Relaxed crystal structures

Ho4BBr5 (C2/m), relaxed in r2SCAN+rVV10:
{"group": "C2/m", "cell": {"a": 17.491, "b": 3.847, "c": 7.998, "beta": 103.45}, "sites": [["Ho", "4i", 0.1446, 0, 0.0767], ["Ho", "4i", 0.5004, 0, 0.2097], ["B", "2a", 0, 0, 0], ["Br", "2c", 0, 0, 0.5], ["Br", "4i", 0.3277, 0, 0.1726], ["Br", "4i", 0.3311, 0, 0.655]]}

Ho2Rh5B4 (Fmmm), relaxed in r2SCAN+rVV10:
{"group": "Fmmm", "cell": {"a": 5.4, "b": 9.595, "c": 11.277}, "sites": [["Ho", "8i", 0, 0, 0.3584], ["Rh", "4a", 0, 0, 0], ["Rh", "8e", 0.25, 0.25, 0], ["Rh", "8f", 0.25, 0.25, 0.25], ["B", "16m", 0, 0.1543, 0.1338]]}

HoNi2B (P6422), relaxed in r2SCAN+rVV10:
{"group": "P6_422", "cell": {"a": 5.045, "c": 7.093}, "sites": [["Ho", "3c", 0.5, 0, 0], ["Ni", "6i", 0.1416, 0.2832, 0], ["B", "3d", 0.5, 0, 0.5]]}

HoNi2B (Pnma), relaxed in r2SCAN+rVV10:
{"group": "Pnma", "cell": {"a": 6.595, "b": 6.172, "c": 4.869}, "sites": [["Ho", "4c", 0.0279, 0.25, 0.6241], ["Ni", "8d", 0.1684, 0.0568, 0.1011], ["B", "4c", 0.374, 0.25, 0.3705]]}

HoNi5B2 (Immm), relaxed in r2SCAN+rVV10:
{"group": "Immm", "cell": {"a": 3.428, "b": 6.076, "c": 8.31}, "sites": [["Ho", "2a", 0, 0, 0], ["Ni", "2d", 0.5, 0, 0.5], ["Ni", "8l", 0, 0.1918, 0.3418], ["B", "4j", 0.5, 0, 0.2609]]}

Ho2Ir5B4 (Fmmm), relaxed in r2SCAN+rVV10:
{"group": "Fmmm", "cell": {"a": 5.453, "b": 9.646, "c": 11.351}, "sites": [["Ho", "8i", 0, 0, 0.3608], ["Ir", "4a", 0, 0, 0], ["Ir", "8e", 0.25, 0.25, 0], ["Ir", "8f", 0.25, 0.25, 0.25], ["B", "16m", 0, 0.1542, 0.134]]}
